Relaxed structures: I4/mcm V5Si3(100) on Fm-3m YSe(100)

2 cells of V5Si3(100) on 5 of YSe(100), with [001] along [01-3]; the film is strained by −2.8% and −3.2% in the plane and +1.7% along its normal. The learned potential PET-MAD placed the film on the substrate, for up to three pairs of terminations. DFT then relaxed up to 6 Å on each side of the interface, with the rest of the substrate held and the rest of the film rigid, and the same atoms of each slab alone.

The interface (25 Se, 36 Si, 60 V and 25 Y atoms), relaxed in r2SCAN+rVV10:
146
Lattice="4.0599 8.1197 0 -8.1197 4.0599 0 0 0 40.32" pbc="T T F"
Se -2.03 2.028 6.542
Se -6.09 6.087 6.542
Se -2.03 6.088 6.542
Se 2.03 6.088 6.542
Se -2.03 10.147 6.542
Y -4.06 4.057 6.939
Y 0 4.057 6.939
Y -4.06 8.117 6.939
Y 0 8.117 6.939
Y -4.06 12.176 6.939
Y -2.03 2.024 9.516
Y -6.09 6.083 9.516
Y -2.03 6.083 9.516
Y 2.03 6.083 9.516
Y -2.03 10.143 9.516
Se -4.061 4.055 9.662
Se -0.001 4.055 9.662
Se -4.061 8.115 9.662
Se -0.001 8.115 9.662
Se -4.061 12.175 9.662
Y 0 0 12.453
Se -2.03 2.03 12.453
Y -4.06 4.06 12.453
Y 0 4.06 12.453
Se -6.09 6.09 12.453
Se -2.03 6.09 12.453
Se 2.03 6.09 12.453
Y -4.06 8.12 12.453
Y 0 8.12 12.453
Se -2.03 10.15 12.453
Se -4.045 4.032 15.302
Se 0.002 4.059 15.279
Y -6.075 6.095 15.297
Y -2.042 6.082 15.297
Se -4.072 8.146 15.303
Se 0.012 8.132 15.367
Se 4.051 8.105 15.367
Y -2.029 10.149 15.395
Y -1.99 2.018 15.56
Y 1.994 6.099 15.56
Se -6.13 5.929 18.034
Se -1.984 6.247 18.033
Y 0.003 4.059 18.102
Y -3.831 4.132 18.192
Y -4.283 8.044 18.192
Se -2.027 10.148 18.22
Y 0.007 8.295 18.355
Y -4.061 12.001 18.354
Se -1.839 2.033 18.569
Se 1.846 6.083 18.569
V -5.376 5.474 20.39
V -2.737 6.7 20.39
V -5.042 2.711 20.514
V -3.071 9.464 20.515
V -1.072 0.838 20.855
V -1.121 3.408 20.875
V 1.128 4.706 20.875
V 1.079 7.277 20.855
Si -3.306 4.39 21.217
Si -4.807 7.784 21.217
Si -7.067 3.79 21.257
Si -1.046 8.385 21.257
V -3.335 1.913 22.117
V -1.307 5.949 22.146
V -6.806 6.225 22.147
V -4.778 10.261 22.117
Si -1.03 2.045 22.919
V -5.114 4.06 22.892
Si 0.004 4.057 22.942
V -4.056 6.087 22.901
Si 1.037 6.069 22.92
V -2.998 8.115 22.891
Si 2.033 8.117 22.925
V -2.026 10.147 22.873
V -2.37 3.972 23.607
V -7.826 4.169 23.639
V -0.287 8.005 23.638
V -5.743 8.202 23.607
Si -4.23 2.369 24.454
Si -5.92 5.756 24.476
Si -2.192 6.419 24.476
Si -3.883 9.805 24.454
V -2.119 1.321 25.016
V 0.097 2.741 25.021
V -0.089 5.373 25.021
V 2.126 6.793 25.016
V -6.181 3.339 25.539
V -3.968 4.77 25.535
V -4.144 7.404 25.535
V -1.932 8.836 25.538
Si -0.169 0.335 26.061
Si -1.854 3.719 26.06
Si 1.861 4.395 26.061
Si 0.176 7.778 26.06
V -3.743 2.125 26.937
V -6.4 5.989 26.936
V -1.713 6.185 26.937
V -4.37 10.049 26.936
V -1.012 2.029 27.647
Si -5.07 4.057 27.647
V 0.003 4.06 27.647
Si -4.056 6.087 27.646
V 1.018 6.089 27.647
Si -3.04 8.117 27.647
V 2.033 8.119 27.647
Si -2.026 10.147 27.646
V -7.414 3.959 28.357
V -2.728 4.156 28.357
V -5.384 8.019 28.357
V -0.699 8.216 28.357
Si -2.852 1.68 29.203
Si 0.829 2.375 29.201
Si -0.822 5.739 29.203
Si 2.859 6.435 29.201
V -4.959 2.735 29.744
V -5.18 5.385 29.744
V -2.929 6.795 29.744
V -3.15 9.444 29.744
V -0.934 0.721 30.344
V -1.088 3.338 30.344
V 1.096 4.781 30.344
V 0.942 7.398 30.344
Si -6.918 3.717 30.793
Si -3.221 4.403 30.792
Si -4.888 7.776 30.793
Si -1.191 8.463 30.792
V -3.283 1.897 31.566
V -1.253 5.957 31.566
V -6.856 6.223 31.565
V -4.826 10.283 31.565
V -5.068 4.065 32.391
V -4.057 6.089 32.388
V -3.038 8.125 32.391
V -2.027 10.149 32.388
Si -1.009 2.03 32.565
Si 0.006 4.06 32.569
Si 1.021 6.09 32.565
Si 2.036 8.12 32.569
V -2.431 4.011 33.092
V -7.707 4.112 33.095
V -0.401 8.071 33.092
V -5.677 8.171 33.095
Si -4.072 2.292 33.855
Si -6.074 5.833 33.856
Si -2.042 6.352 33.855
Si -4.044 9.893 33.856

The strained slab of I4/mcm V5Si3(100) alone (36 Si and 60 V atoms), relaxed in r2SCAN+rVV10:
96
Lattice="4.0599 8.1197 0 -8.1197 4.0599 0 0 0 26.88" pbc="T T F"
V -4.874 2.687 6.744
V -5.269 5.422 6.744
V -2.844 6.747 6.744
V -3.239 9.482 6.744
V -0.925 0.713 7.209
V -1.098 3.337 7.209
V 1.105 4.772 7.209
V 0.932 7.397 7.209
Si -6.928 3.714 7.499
Si -3.215 4.395 7.499
Si -4.898 7.774 7.499
Si -1.185 8.455 7.499
V -3.332 1.916 8.338
V -1.302 5.976 8.338
V -6.811 6.193 8.339
V -4.781 10.253 8.339
Si -1.012 2.025 9.205
V -5.071 4.055 9.155
Si 0.003 4.054 9.205
V -4.056 6.085 9.154
Si 1.018 6.085 9.205
V -3.041 8.114 9.155
Si 2.033 8.114 9.205
V -2.026 10.144 9.154
V -2.353 3.964 9.88
V -7.79 4.146 9.881
V -0.323 8.024 9.88
V -5.76 8.206 9.881
Si -4.223 2.362 10.716
Si -5.919 5.748 10.716
Si -2.193 6.422 10.716
Si -3.889 9.808 10.716
V -2.125 1.313 11.288
V 0.102 2.735 11.289
V -0.095 5.373 11.288
V 2.132 6.795 11.288
V -6.179 3.34 11.801
V -3.963 4.769 11.8
V -4.15 7.4 11.801
V -1.934 8.829 11.8
Si -0.17 0.332 12.324
Si -1.854 3.716 12.323
Si 1.86 4.392 12.324
Si 0.176 7.776 12.323
V -3.743 2.122 13.199
V -6.4 5.987 13.199
V -1.713 6.182 13.199
V -4.37 10.047 13.199
V -1.012 2.026 13.91
Si -5.07 4.054 13.91
V 0.003 4.057 13.91
Si -4.056 6.084 13.909
V 1.018 6.086 13.91
Si -3.041 8.114 13.91
V 2.033 8.117 13.91
Si -2.026 10.144 13.909
V -7.414 3.956 14.62
V -2.729 4.153 14.62
V -5.384 8.016 14.62
V -0.699 8.213 14.62
Si -2.852 1.677 15.465
Si 0.829 2.372 15.464
Si -0.822 5.737 15.465
Si 2.859 6.432 15.464
V -4.959 2.733 16.007
V -5.18 5.382 16.007
V -2.93 6.793 16.007
V -3.15 9.442 16.007
V -0.934 0.718 16.607
V -1.088 3.335 16.607
V 1.096 4.778 16.607
V 0.942 7.395 16.607
Si -6.918 3.714 17.056
Si -3.221 4.401 17.055
Si -4.888 7.774 17.056
Si -1.191 8.46 17.055
V -3.284 1.894 17.828
V -1.254 5.954 17.828
V -6.856 6.22 17.828
V -4.826 10.28 17.828
V -5.069 4.062 18.653
V -4.057 6.086 18.65
V -3.039 8.122 18.653
V -2.027 10.146 18.65
Si -1.01 2.027 18.828
Si 0.006 4.057 18.832
Si 1.02 6.087 18.828
Si 2.036 8.117 18.832
V -2.431 4.008 19.355
V -7.707 4.109 19.357
V -0.401 8.068 19.355
V -5.678 8.169 19.357
Si -4.072 2.289 20.117
Si -6.074 5.83 20.119
Si -2.042 6.349 20.117
Si -4.045 9.89 20.119

The interface (25 Se, 36 Si, 60 V and 25 Y atoms), relaxed in r2SCAN+rVV10:
146
Lattice="4.0599 8.1197 0 -8.1197 4.0599 0 0 0 43.2" pbc="T T F"
Se -2.03 2.028 7.577
Se -6.09 6.087 7.577
Se -2.03 6.088 7.577
Se 2.03 6.088 7.577
Se -2.03 10.147 7.577
Y -4.06 4.057 7.974
Y 0 4.057 7.974
Y -4.06 8.117 7.974
Y 0 8.117 7.974
Y -4.06 12.176 7.974
Y -2.03 2.024 10.551
Y -6.09 6.083 10.551
Y -2.03 6.083 10.551
Y 2.03 6.083 10.551
Y -2.03 10.143 10.551
Se -4.061 4.055 10.697
Se -0.001 4.055 10.697
Se -4.061 8.115 10.697
Se -0.001 8.115 10.697
Se -4.061 12.175 10.697
Y 0 0 13.488
Se -2.03 2.03 13.488
Y -4.06 4.06 13.488
Y 0 4.06 13.488
Se -6.09 6.09 13.488
Se -2.03 6.09 13.488
Se 2.03 6.09 13.488
Y -4.06 8.12 13.488
Y 0 8.12 13.488
Se -2.03 10.15 13.488
Y -6.092 6.066 16.339
Se -4.059 8.124 16.276
Se -4.054 4.038 16.375
Se -0.014 4.05 16.375
Y 2.006 6.071 16.439
Se -0.003 8.118 16.388
Se 4.03 8.101 16.401
Y -2.029 10.152 16.433
Y -2.037 2.027 16.514
Y -2.048 6.085 16.451
Se -6.296 6.115 19.057
Y -4.255 7.945 19.052
Se -2.081 10.064 19.233
Y -4.008 4.099 19.3
Se 1.989 6.043 19.326
Se -1.928 6.184 19.288
Se -1.979 2.034 19.382
Y -8.074 4.055 19.416
Y -0.159 4.207 20.977
Y 0.536 8.013 20.989
V -5.762 5.557 21.4
V -3.274 6.785 21.416
V -3.763 9.675 21.418
V -5.635 2.887 21.53
Si -5.438 7.937 22.21
Si -7.678 4.005 22.305
Si -3.709 4.425 22.266
Si -1.781 8.614 22.383
V -4.01 2.091 23.227
V 0.838 2.287 23.213
V -1.974 6.17 23.223
V 2.831 6.309 23.204
Si 0.434 6.238 23.549
Si -1.589 2.191 23.573
Si 1.47 8.279 23.722
Si -0.599 4.216 23.797
V -5.667 4.224 23.895
V -4.627 6.223 23.887
V -3.654 8.283 23.936
V -2.658 10.35 23.908
V -0.318 0.3 24.637
V -2.899 4.074 24.632
V 1.732 4.338 24.582
V -0.842 8.149 24.626
Si -4.841 2.519 25.477
Si -6.485 5.926 25.479
Si -2.788 6.58 25.484
Si -4.491 9.977 25.493
V -2.688 1.479 25.894
V -0.523 2.886 25.906
V -0.646 5.549 25.922
V 1.496 6.966 25.889
V -6.777 3.516 26.526
V -4.548 4.919 26.518
V -4.738 7.564 26.518
V -2.528 8.989 26.52
Si -0.786 0.493 27.039
Si -2.421 3.877 27.037
Si 1.261 4.557 27.02
Si -0.402 7.94 27.037
V -4.332 2.284 27.915
V -6.989 6.148 27.915
V -2.302 6.344 27.915
V -4.959 10.208 27.915
V -1.601 2.188 28.626
Si -5.66 4.215 28.626
V -0.586 4.218 28.625
Si -4.645 6.246 28.624
V 0.429 6.248 28.626
Si -3.63 8.275 28.626
V 1.444 8.278 28.625
Si -2.615 10.306 28.624
V -8.003 4.118 29.336
V -3.318 4.314 29.335
V -5.973 8.178 29.336
V -1.288 8.374 29.335
Si -3.443 1.839 30.2
Si 0.241 2.533 30.199
Si -1.414 5.899 30.2
Si 2.271 6.593 30.199
V -5.55 2.896 30.713
V -5.769 5.542 30.712
V -3.52 6.956 30.713
V -3.739 9.602 30.712
V -1.522 0.879 31.326
V -1.679 3.496 31.327
V 0.508 4.939 31.326
V 0.351 7.556 31.327
Si -7.503 3.871 31.749
Si -3.817 4.567 31.75
Si -5.473 7.931 31.749
Si -1.787 8.627 31.75
V -3.911 2.078 32.605
V 0.715 2.302 32.604
V -1.881 6.138 32.605
V 2.745 6.362 32.604
V -5.66 4.218 33.366
V -4.646 6.249 33.366
V -3.63 8.278 33.366
V -2.616 10.309 33.366
Si -1.597 2.188 33.553
Si -0.584 4.218 33.554
Si 0.433 6.248 33.553
Si 1.446 8.278 33.554
V -0.191 0.215 34.014
V -3.006 4.16 34.014
V 1.839 4.275 34.014
V -0.976 8.22 34.014
Si -4.654 2.446 34.975
Si -6.665 5.991 34.978
Si -2.624 6.506 34.975
Si -4.635 10.051 34.978
V -6.806 3.527 35.684
V -4.511 4.912 35.689
V -4.776 7.587 35.684
V -2.481 8.972 35.689

The strained slab of I4/mcm V5Si3(100) alone (36 Si and 60 V atoms), relaxed in r2SCAN+rVV10:
96
Lattice="4.0599 8.1197 0 -8.1197 4.0599 0 0 0 28" pbc="T T F"
V -5.528 2.87 6.885
V -5.821 5.555 6.885
V -3.498 6.93 6.885
V -3.791 9.615 6.885
Si -7.635 3.924 7.649
Si -3.714 4.501 7.648
Si -5.605 7.984 7.649
Si -1.684 8.561 7.648
V -4.057 2.135 8.603
V 0.828 2.23 8.603
V -2.027 6.195 8.603
V 2.858 6.29 8.603
Si -1.614 2.183 8.989
Si -0.599 4.212 8.99
Si 0.416 6.242 8.989
Si 1.431 8.272 8.99
V -5.674 4.212 9.285
V -4.659 6.242 9.285
V -3.644 8.272 9.285
V -2.629 10.302 9.285
V -0.33 0.272 9.986
V -2.898 4.093 9.986
V 1.7 4.332 9.986
V -0.868 8.153 9.986
Si -4.838 2.525 10.868
Si -6.51 5.899 10.868
Si -2.808 6.585 10.868
Si -4.48 9.959 10.868
V -2.697 1.455 11.263
V -0.532 2.91 11.263
V -0.667 5.515 11.263
V 1.498 6.97 11.263
V -6.79 3.501 11.901
V -4.559 4.923 11.9
V -4.76 7.561 11.901
V -2.529 8.982 11.9
Si -0.787 0.5 12.402
Si -2.442 3.865 12.401
Si 1.243 4.56 12.402
Si -0.412 7.925 12.401
V -4.346 2.279 13.29
V -7.003 6.144 13.29
V -2.316 6.339 13.29
V -4.973 10.204 13.29
V -1.615 2.183 14.001
Si -5.673 4.211 14.001
V -0.6 4.214 14.001
Si -4.659 6.241 14
V 0.415 6.243 14.001
Si -3.643 8.271 14.001
V 1.43 8.274 14.001
Si -2.629 10.301 14
V -8.017 4.114 14.711
V -3.332 4.31 14.711
V -5.987 8.173 14.711
V -1.302 8.37 14.711
Si -3.457 1.834 15.575
Si 0.227 2.529 15.574
Si -1.427 5.894 15.575
Si 2.257 6.589 15.574
V -5.563 2.891 16.088
V -5.783 5.538 16.087
V -3.533 6.951 16.088
V -3.753 9.598 16.087
V -1.536 0.875 16.702
V -1.693 3.492 16.702
V 0.494 4.935 16.702
V 0.337 7.552 16.702
Si -7.516 3.867 17.124
Si -3.831 4.562 17.125
Si -5.486 7.927 17.124
Si -1.801 8.622 17.125
V -3.925 2.073 17.98
V 0.701 2.297 17.979
V -1.895 6.133 17.98
V 2.731 6.357 17.979
V -5.674 4.214 18.741
V -4.659 6.245 18.741
V -3.644 8.274 18.741
V -2.629 10.304 18.741
Si -1.611 2.183 18.928
Si -0.597 4.214 18.929
Si 0.419 6.243 18.928
Si 1.433 8.274 18.929
V -0.204 0.211 19.389
V -3.02 4.156 19.389
V 1.826 4.271 19.389
V -0.99 8.216 19.389
Si -4.668 2.441 20.35
Si -6.679 5.987 20.353
Si -2.638 6.501 20.35
Si -4.649 10.047 20.353
V -6.82 3.522 21.059
V -4.525 4.908 21.065
V -4.79 7.582 21.059
V -2.495 8.968 21.065

The interface (25 Se, 36 Si, 60 V and 25 Y atoms), relaxed in r2SCAN+rVV10:
146
Lattice="4.0599 8.1197 0 -8.1197 4.0599 0 0 0 40.96" pbc="T T F"
Se -2.03 2.028 6.571
Se -6.09 6.087 6.571
Se -2.03 6.088 6.571
Se 2.03 6.088 6.571
Se -2.03 10.147 6.571
Y -4.06 4.057 6.969
Y 0 4.057 6.969
Y -4.06 8.117 6.969
Y 0 8.117 6.969
Y -4.06 12.176 6.969
Y -2.03 2.024 9.546
Y -6.09 6.083 9.546
Y -2.03 6.083 9.546
Y 2.03 6.083 9.546
Y -2.03 10.143 9.546
Se -4.061 4.055 9.691
Se -0.001 4.055 9.691
Se -4.061 8.115 9.691
Se -0.001 8.115 9.691
Se -4.061 12.175 9.691
Y 0 0 12.483
Se -2.03 2.03 12.483
Y -4.06 4.06 12.483
Y 0 4.06 12.483
Se -6.09 6.09 12.483
Se -2.03 6.09 12.483
Se 2.03 6.09 12.483
Y -4.06 8.12 12.483
Y 0 8.12 12.483
Se -2.03 10.15 12.483
Y 2.022 6.097 15.329
Y -2.03 10.159 15.33
Se -0.01 0.014 15.402
Y -2.051 2.03 15.432
Se -4.058 4.08 15.445
Y -6.095 6.098 15.398
Y -2.019 6.106 15.428
Se -4.059 8.123 15.408
Se -0.004 8.127 15.383
Se -0.012 4.058 15.45
Se 2.038 6.075 18.102
Se -2.048 10.211 18.104
Se -6.099 6.108 18.198
Se -2.149 2.028 18.254
Se -1.941 6.132 18.253
Y 0.032 4.028 18.878
Y -4.109 4.141 18.901
Y 3.956 8.015 19.209
Y -3.982 8.28 19.167
Y -0.03 8.139 19.665
Si 1.915 5.957 20.999
Si -1.989 10.396 21.005
Si -0.127 1.951 21.122
Si -3.999 6.277 21.125
V -4.513 4.016 21.932
V 0.374 4.222 21.927
V -2.449 8.122 21.942
V 2.369 8.229 21.944
Si -2.07 4.12 22.222
Si -3.077 2.076 22.302
Si -1.059 6.162 22.306
V -4.098 10.208 22.38
V -7.12 4.133 22.488
V -5.137 8.164 22.476
Si -0.04 8.181 22.506
V -6.127 6.149 22.576
V -0.841 2.248 23.392
V -3.295 5.991 23.396
V 1.224 6.267 23.367
V -1.302 10.094 23.369
Si 3.233 7.81 24.149
Si -3.313 8.549 24.147
Si 1.159 3.775 24.171
Si -5.294 4.466 24.175
V -3.14 3.4 24.58
V -0.996 4.84 24.583
V -1.168 7.443 24.624
V 1.09 8.918 24.622
V -7.25 5.443 25.212
V -5.006 6.859 25.212
V -5.239 9.507 25.22
V -2.959 10.912 25.218
Si 0.779 6.504 25.749
Si -0.856 9.859 25.749
Si -1.238 2.442 25.767
Si -2.899 5.8 25.768
V 0.663 4.023 26.616
V -4.8 4.218 26.617
V 2.693 8.083 26.616
V -2.77 8.278 26.617
V -3.084 2.093 27.327
Si -7.143 4.12 27.326
V -2.069 4.122 27.327
Si -6.127 6.15 27.327
V -1.054 6.153 27.327
Si -5.113 8.18 27.326
V -0.039 8.182 27.327
Si -4.097 10.21 27.327
V -0.351 1.992 28.037
V 1.679 6.052 28.037
V -3.786 6.249 28.037
V -1.756 10.309 28.037
Si -3.925 3.783 28.913
Si -0.21 4.46 28.913
Si -1.895 7.842 28.913
Si 1.82 8.519 28.913
V -6.027 4.834 29.437
V -6.228 7.472 29.436
V -3.997 8.893 29.437
V -4.198 11.531 29.436
V -1.957 2.798 29.913
V -2.178 5.446 29.914
V 0.073 6.858 29.913
V -0.148 9.506 29.914
Si 0.135 1.751 30.511
Si 2.165 5.811 30.511
Si -4.272 6.491 30.512
Si -2.242 10.551 30.512
V -4.437 4.038 31.334
V 0.305 4.204 31.336
V -2.407 8.098 31.334
V 2.335 8.264 31.336
Si -3.08 2.09 31.98
Si -2.066 4.122 31.982
Si -1.05 6.15 31.98
Si -0.036 8.181 31.982
V -7.143 4.123 32.099
V -6.129 6.152 32.098
V -5.113 8.183 32.099
V -4.099 10.212 32.098
V -0.771 2.204 32.865
V -3.361 6.038 32.864
V 1.259 6.264 32.865
V -1.332 10.098 32.864
Si 1.123 3.797 33.709
Si -5.254 4.449 33.706
Si 3.153 7.856 33.709
Si -3.224 8.508 33.706
V -3.125 3.376 34.001
V -1.008 4.861 33.999
V -1.095 7.436 34.001
V 1.022 8.921 33.999
V -7.333 5.488 34.473
V -4.918 6.819 34.476
V -5.304 9.548 34.473
V -2.888 10.879 34.476

The strained slab of I4/mcm V5Si3(100) alone (36 Si and 60 V atoms), relaxed in r2SCAN+rVV10:
96
Lattice="4.0599 8.1197 0 -8.1197 4.0599 0 0 0 26.88" pbc="T T F"
Si -0.062 1.88 6.734
Si 1.968 5.94 6.734
Si -4.098 6.434 6.734
Si -2.068 10.494 6.734
V -4.509 4.103 7.516
V 0.351 4.211 7.516
V -2.479 8.163 7.516
V 2.381 8.271 7.516
Si -3.094 2.127 8
Si -2.079 4.156 7.999
Si -1.064 6.187 8
Si -0.049 8.216 7.999
V -7.154 4.158 8.164
V -6.14 6.185 8.165
V -5.124 8.218 8.164
V -4.11 10.245 8.165
V -0.841 2.269 9.032
V -3.317 6.044 9.031
V 1.189 6.329 9.032
V -1.287 10.104 9.031
Si 1.151 3.81 9.793
Si -5.309 4.502 9.794
Si 3.181 7.87 9.793
Si -3.279 8.562 9.794
V -3.168 3.433 10.252
V -0.99 4.88 10.251
V -1.138 7.492 10.252
V 1.04 8.94 10.251
V -7.27 5.483 10.852
V -5.008 6.889 10.851
V -5.24 9.543 10.852
V -2.978 10.949 10.851
Si -1.255 2.475 11.407
Si -2.904 5.838 11.406
Si 0.775 6.535 11.407
Si -0.874 9.898 11.406
V 0.652 4.058 12.26
V -4.811 4.253 12.26
V 2.682 8.118 12.26
V -2.781 8.313 12.26
V -3.095 2.128 12.971
Si -7.154 4.155 12.97
V -2.08 4.157 12.971
Si -6.138 6.185 12.971
V -1.065 6.188 12.971
Si -5.124 8.215 12.97
V -0.05 8.217 12.971
Si -4.108 10.245 12.971
V -0.362 2.028 13.681
V 1.668 6.088 13.681
V -3.796 6.284 13.681
V -1.767 10.344 13.681
Si -3.936 3.818 14.557
Si -0.221 4.495 14.556
Si -1.906 7.878 14.557
Si 1.809 8.555 14.556
V -6.037 4.869 15.081
V -6.239 7.507 15.08
V -4.007 8.929 15.081
V -4.209 11.567 15.08
V -1.968 2.833 15.557
V -2.189 5.481 15.558
V 0.062 6.893 15.557
V -0.159 9.541 15.558
Si 0.124 1.786 16.154
Si 2.154 5.846 16.154
Si -4.283 6.527 16.155
Si -2.253 10.587 16.155
V -4.448 4.073 16.977
V 0.294 4.239 16.98
V -2.418 8.133 16.977
V 2.324 8.299 16.98
Si -3.091 2.126 17.623
Si -2.077 4.157 17.626
Si -1.061 6.186 17.623
Si -0.047 8.217 17.626
V -7.153 4.158 17.743
V -6.14 6.188 17.742
V -5.123 8.218 17.743
V -4.11 10.247 17.742
V -0.782 2.239 18.509
V -3.372 6.074 18.508
V 1.248 6.299 18.509
V -1.342 10.134 18.508
Si -5.265 4.484 19.349
Si -3.235 8.544 19.349
Si 1.112 3.832 19.353
Si 3.142 7.892 19.353
V -3.136 3.411 19.644
V -1.019 4.896 19.643
V -1.106 7.471 19.644
V 1.011 8.956 19.643
V -7.344 5.523 20.117
V -4.929 6.854 20.12
V -5.314 9.583 20.117
V -2.899 10.914 20.12
